Relaxed structures: Cm InGa3N4(010) [wurtzite (11-20)] on R-3 CrCl3(0001)

1 cell of InGa3N4(010) on 2 of CrCl3(0001), with [001] along [2-1-10]; the film is strained by +4.9% and −3.4% in the plane and −0.5% along its normal. The learned potential PET-MAD placed the film on the substrate, for up to three pairs of terminations. DFT then relaxed up to 6 Å on each side of the interface, with the rest of the substrate held and the rest of the film rigid, and the same atoms of each slab alone.

The interface (48 Cl, 16 Cr, 42 Ga, 14 In and 56 N atoms), relaxed in r2SCAN+rVV10:
176
Lattice="5.9515 0 0 0 10.3083 0 0 0 57.6" pbc="T T F"
Cl 1.925 0.096 6.699
Cl 4.906 1.619 6.699
Cl 2.096 3.439 6.699
Cl 4.901 5.25 6.699
Cl 1.93 6.773 6.699
Cl 5.072 8.593 6.699
Cr 0 0 8.033
Cr 2.976 1.718 8.028
Cr 2.976 5.154 8.033
Cr 0 6.872 8.028
Cl 4.021 0.099 9.362
Cl 1.051 1.622 9.362
Cl 3.855 3.433 9.362
Cl 1.045 5.253 9.362
Cl 4.027 6.777 9.362
Cl 0.88 8.587 9.362
Cl 5.072 1.721 12.434
Cl 1.925 3.532 12.434
Cl 4.906 5.055 12.434
Cl 2.096 6.875 12.434
Cl 4.901 8.686 12.434
Cl 1.93 10.21 12.434
Cr 0 0 13.763
Cr 0 3.436 13.767
Cr 2.976 5.154 13.763
Cr 2.976 8.59 13.767
Cl 0.88 1.715 15.096
Cl 4.021 3.535 15.096
Cl 1.051 5.059 15.096
Cl 3.855 6.869 15.096
Cl 1.045 8.689 15.096
Cl 4.027 10.213 15.096
Cl 2.096 0.003 18.168
Cl 4.901 1.814 18.168
Cl 1.93 3.337 18.168
Cl 5.072 5.157 18.168
Cl 1.925 6.968 18.168
Cl 4.906 8.492 18.168
Cr 2.976 1.718 19.502
Cr 0 3.436 19.497
Cr 0 6.872 19.502
Cr 2.976 8.59 19.497
Cl 1.045 1.817 20.831
Cl 4.027 3.34 20.831
Cl 0.88 5.151 20.831
Cl 4.021 6.971 20.831
Cl 1.051 8.495 20.831
Cl 3.855 10.305 20.831
Cl 1.918 0.099 23.909
Cl 4.899 1.619 23.912
Cl 2.103 3.449 23.921
Cl 4.916 5.25 23.925
Cl 1.935 6.767 23.926
Cl 5.071 8.583 23.912
Cr 2.972 1.711 25.248
Cr 5.944 10.307 25.249
Cr 2.998 5.15 25.254
Cr 0.003 6.884 25.251
Cl 4.017 0.111 26.583
Cl 1.05 1.606 26.583
Cl 3.854 3.432 26.599
Cl 1.065 5.237 26.607
Cl 4.031 6.777 26.597
Cl 0.87 8.587 26.579
N 5.667 10.178 29.486
In 1.532 5.751 29.558
N 5.516 5.077 29.674
N 1.621 7.791 29.726
N 1.492 2.508 29.838
Ga 1.34 0.664 29.912
Ga 5.75 3.293 30.01
Ga 5.83 8.4 29.952
In 4.516 0.53 31.128
N 2.759 5.055 31.146
Ga 4.572 5.739 31.211
N 4.527 2.633 31.335
Ga 2.623 3.139 31.27
N 4.56 7.721 31.282
Ga 2.611 8.318 31.268
N 2.483 10.263 31.286
In 1.601 5.687 32.837
N 5.692 10.213 32.834
Ga 1.548 0.598 32.911
N 1.56 2.585 32.923
Ga 5.555 3.206 32.938
N 5.471 5.15 32.89
N 1.6 7.81 32.914
Ga 5.608 8.291 32.928
N 2.495 0 34.506
In 4.561 0.549 34.506
N 4.564 2.672 34.506
Ga 2.609 3.122 34.505
N 2.741 5.04 34.505
Ga 4.537 5.75 34.506
N 4.535 7.727 34.505
Ga 2.571 8.362 34.505
Ga 1.562 0.595 36.128
N 1.559 2.573 36.128
Ga 5.547 3.207 36.128
N 5.47 5.154 36.128
In 1.585 5.704 36.129
N 1.588 7.827 36.128
Ga 5.585 8.276 36.127
N 5.717 10.194 36.128
N 2.495 0 37.751
In 4.561 0.549 37.751
N 4.564 2.672 37.751
Ga 2.609 3.122 37.75
N 2.741 5.04 37.751
Ga 4.537 5.75 37.751
N 4.535 7.727 37.75
Ga 2.571 8.362 37.751
Ga 1.562 0.595 39.374
N 1.559 2.573 39.373
Ga 5.547 3.207 39.373
N 5.47 5.154 39.374
In 1.585 5.704 39.374
N 1.588 7.827 39.374
Ga 5.585 8.276 39.373
N 5.717 10.194 39.373
N 2.495 0 40.996
In 4.561 0.549 40.997
N 4.564 2.672 40.996
Ga 2.609 3.122 40.995
N 2.741 5.04 40.996
Ga 4.537 5.75 40.996
N 4.535 7.727 40.996
Ga 2.571 8.362 40.996
Ga 1.562 0.595 42.619
N 1.559 2.573 42.618
Ga 5.547 3.207 42.619
N 5.47 5.154 42.619
In 1.585 5.704 42.619
N 1.588 7.827 42.619
Ga 5.585 8.276 42.618
N 5.717 10.194 42.619
N 2.495 0 44.242
In 4.561 0.549 44.242
N 4.564 2.672 44.242
Ga 2.609 3.122 44.241
N 2.741 5.04 44.242
Ga 4.537 5.75 44.242
N 4.535 7.727 44.241
Ga 2.571 8.362 44.242
Ga 1.562 0.595 45.864
N 1.559 2.573 45.864
Ga 5.547 3.207 45.864
N 5.47 5.154 45.864
In 1.585 5.704 45.865
N 1.588 7.827 45.865
Ga 5.585 8.276 45.864
N 5.717 10.194 45.864
Ga 2.626 3.137 47.445
Ga 2.582 8.358 47.432
In 4.576 0.538 47.514
N 4.574 2.662 47.464
N 2.709 5.059 47.537
Ga 4.521 5.753 47.456
N 4.536 7.737 47.452
N 2.494 10.306 47.491
N 1.553 7.789 49.038
N 1.583 2.567 49.105
Ga 5.579 3.171 49.11
N 5.451 5.115 49.088
Ga 5.595 8.285 49.1
Ga 1.594 0.584 49.167
In 1.536 5.685 49.24
N 5.734 10.204 49.203
Ga 2.845 3.255 50.433
Ga 2.776 8.431 50.367
Ga 4.304 5.819 50.456
N 4.47 7.658 50.542
In 4.466 0.606 50.736
N 4.588 2.641 50.658
N 2.509 10.211 50.732
N 2.679 5.033 50.888

The strained slab of Cm InGa3N4(010) [wurtzite (11-20)] alone (42 Ga, 14 In and 56 N atoms), relaxed in r2SCAN+rVV10:
112
Lattice="5.9515 0 0 0 10.3083 0 0 0 34.56" pbc="T T F"
N 5.654 10.189 6.575
In 1.508 5.761 6.701
N 5.501 5.071 6.751
N 1.61 7.798 6.818
N 1.487 2.51 6.932
Ga 1.327 0.668 7.006
Ga 5.82 8.414 7.037
Ga 5.746 3.289 7.104
In 4.509 0.533 8.222
N 2.759 5.053 8.255
Ga 4.568 5.742 8.302
N 4.522 2.636 8.43
Ga 2.617 3.137 8.366
N 4.553 7.724 8.371
Ga 2.604 8.325 8.359
N 2.475 10.268 8.379
In 1.598 5.692 9.941
N 5.686 10.215 9.929
Ga 1.544 0.599 10.006
N 1.557 2.586 10.02
Ga 5.552 3.207 10.031
N 5.468 5.153 9.982
N 1.597 7.814 10.009
Ga 5.603 8.294 10.018
N 2.493 0.002 11.601
In 4.559 0.552 11.601
N 4.562 2.674 11.601
Ga 2.607 3.124 11.6
N 2.739 5.042 11.601
Ga 4.535 5.752 11.601
N 4.533 7.729 11.6
Ga 2.569 8.364 11.601
Ga 1.56 0.598 13.224
N 1.558 2.575 13.223
Ga 5.545 3.209 13.224
N 5.468 5.156 13.224
In 1.583 5.706 13.224
N 1.586 7.829 13.224
Ga 5.583 8.278 13.223
N 5.715 10.197 13.224
N 2.493 0.002 14.846
In 4.559 0.552 14.847
N 4.562 2.674 14.847
Ga 2.607 3.124 14.846
N 2.739 5.042 14.846
Ga 4.535 5.752 14.846
N 4.533 7.729 14.846
Ga 2.569 8.364 14.846
Ga 1.56 0.598 16.469
N 1.558 2.575 16.469
Ga 5.545 3.209 16.469
N 5.468 5.156 16.469
In 1.583 5.706 16.469
N 1.586 7.829 16.469
Ga 5.583 8.278 16.468
N 5.715 10.197 16.469
N 2.493 0.002 18.092
In 4.559 0.552 18.092
N 4.562 2.674 18.092
Ga 2.607 3.124 18.091
N 2.739 5.042 18.092
Ga 4.535 5.752 18.092
N 4.533 7.729 18.091
Ga 2.569 8.364 18.092
Ga 1.56 0.598 19.715
N 1.558 2.575 19.714
Ga 5.545 3.209 19.714
N 5.468 5.156 19.715
In 1.583 5.706 19.715
N 1.586 7.829 19.715
Ga 5.583 8.278 19.714
N 5.715 10.197 19.714
N 2.493 0.002 21.337
In 4.559 0.552 21.337
N 4.562 2.674 21.337
Ga 2.607 3.124 21.336
N 2.739 5.042 21.337
Ga 4.535 5.752 21.337
N 4.533 7.729 21.337
Ga 2.569 8.364 21.337
Ga 1.56 0.598 22.96
N 1.558 2.575 22.959
Ga 5.545 3.209 22.96
N 5.468 5.156 22.96
In 1.583 5.706 22.96
N 1.586 7.829 22.96
Ga 5.583 8.278 22.959
N 5.715 10.197 22.96
Ga 2.624 3.139 24.54
N 4.534 7.74 24.547
Ga 2.58 8.361 24.528
N 2.492 0 24.586
In 4.574 0.54 24.61
N 4.572 2.664 24.559
N 2.707 5.061 24.633
Ga 4.519 5.755 24.552
N 1.551 7.792 26.134
N 1.581 2.57 26.2
Ga 5.577 3.174 26.206
N 5.449 5.117 26.183
Ga 5.593 8.287 26.195
Ga 1.592 0.586 26.262
In 1.534 5.688 26.336
N 5.732 10.206 26.299
Ga 2.844 3.257 27.529
Ga 2.774 8.434 27.462
Ga 4.302 5.821 27.551
N 4.468 7.66 27.637
In 4.464 0.608 27.831
N 4.586 2.643 27.753
N 2.507 10.213 27.828
N 2.677 5.035 27.983
